Relaxed structures from a DFT study of the aqueous cleavage of the Si-H bond of Si(AsH2)(SiH3)(OH)-H (a cluster model of silicon with arsenic) by F⁻; 3 further explicit waters

They can include metastable forms and fragments. Learned potentials proposed many of the starting structures.

The reactants' complex (1 As, 1 F, 13 H, 4 O and 2 Si atoms, charge -1, singlet), relaxed in B3LYP-D4 in a continuum of water:
21
pbc="F F F"
O -1.248 0.828 -0.668
Si -0.918 -0.754 -1.032
Si 0.644 -0.96 -2.775
As -0.155 -1.917 0.912
H -2.212 -1.37 -1.431
F 0.52 2.033 0.631
O -0.375 1.165 2.924
O -2.903 1.1 1.648
O 2.892 0.999 0.288
H -0.52 1.348 -0.181
H 0.246 -0.217 -4.004
H 1.968 -0.443 -2.333
H 0.805 -2.396 -3.133
H -0.028 -3.23 0.143
H 1.307 -1.546 0.682
H 1.982 1.382 0.409
H 0.018 1.5 2.071
H -0.144 0.223 2.943
H -2.109 1.122 2.226
H -2.505 1.017 0.757
H 2.735 0.115 -0.076

The products' complex (1 As, 1 F, 13 H, 4 O and 2 Si atoms, charge -1, singlet), relaxed in B3LYP-D4 in a continuum of water:
21
pbc="F F F"
O -0.064 0.313 -1.187
Si 1.405 -0.244 -0.965
Si 2.579 0.864 0.756
As 1.442 -2.624 -0.728
H -0.608 -1.08 1.894
F 2.34 -0.008 -2.315
O -1.067 2.158 0.406
O -2.184 -1.248 -1.139
O -3.488 0.719 0.391
H -0.648 1.493 -0.223
H 1.931 0.591 2.068
H 2.611 2.342 0.567
H 3.989 0.39 0.845
H 2.884 -2.65 -0.228
H 0.864 -2.555 0.683
H -1.077 2.995 -0.08
H -1.204 -0.727 2.209
H -1.356 -0.679 -1.201
H -2.709 1.316 0.453
H -3.148 -0.023 -0.158
H -2.492 -1.344 -2.051

An intermediate (1 As, 1 F, 13 H, 4 O and 2 Si atoms, charge -1, singlet), relaxed in B3LYP-D4 in a continuum of water:
21
pbc="F F F"
O 1.49 -0.138 -1.123
Si 1.441 -0.701 0.49
Si -0.515 -0.495 1.778
As 0.756 -2.975 -0.443
H 2.644 -1.351 1.084
F 2.058 0.896 1.035
O -0.955 -0.155 -2.347
O -1.745 2.04 -0.88
O 0.591 3.113 0.237
H 1.789 0.783 -1.196
H -0.668 0.763 2.571
H -1.727 -0.604 0.919
H -0.582 -1.621 2.754
H 0.56 -3.644 0.918
H -0.747 -2.76 -0.637
H -1.382 -0.972 -2.045
H -0.045 -0.203 -1.963
H -2.333 1.736 -0.172
H -1.527 1.224 -1.395
H 1.119 2.356 0.559
H -0.221 2.708 -0.144

An intermediate (1 As, 1 F, 13 H, 4 O and 2 Si atoms, charge -1, singlet), relaxed in B3LYP-D4 in a continuum of water:
21
pbc="F F F"
O 0.611 0.26 -1.336
Si -0.785 1.094 -1.252
Si -1.613 1.292 0.942
As -0.492 3.13 -2.431
H 0.983 -1.361 0.31
F -1.942 0.278 -2.09
O 2.689 -2.927 -0.711
O -1.164 -2.706 0.067
O 2.086 0.015 2.137
H 0.789 -0.477 -0.61
H -0.569 1.906 1.805
H -2.808 2.177 0.947
H -1.997 -0.022 1.524
H -1.821 3.688 -1.93
H 0.293 3.733 -1.269
H 2.674 -3.711 -0.142
H 2.016 -2.315 -0.303
H -1.825 -2.193 0.556
H -0.326 -2.178 0.17
H 1.558 0.826 2.198
H 1.644 -0.51 1.415

A reactant or product on its own (1 As, 7 H, 1 O and 2 Si atoms, singlet), relaxed in B3LYP-D4 in a continuum of water:
11
pbc="F F F"
O 1.87 1.05 0.002
Si 0.377 0.521 -0.535
Si -0.984 0.382 1.365
As 0.596 -1.559 -1.68
H 2.586 1.131 -0.648
H -0.181 1.488 -1.523
H -1.106 1.683 2.079
H -0.428 -0.624 2.308
H -2.342 -0.058 0.949
H -0.911 -1.631 -1.917
H 0.523 -2.383 -0.398

A reactant or product on its own (1 As, 1 F, 6 H, 1 O and 2 Si atoms, singlet), relaxed in B3LYP-D4 in a continuum of water:
11
pbc="F F F"
O -0.739 0.902 -1.739
Si -0.163 -0.26 -0.719
F -0.768 -1.701 -1.218
Si -1.068 0.201 1.397
As 2.19 -0.474 -0.904
H -0.349 1.011 -2.621
H -0.689 -0.883 2.338
H -2.551 0.306 1.34
H -0.505 1.486 1.885
H 2.243 -1.381 0.322
H 2.399 0.793 -0.079
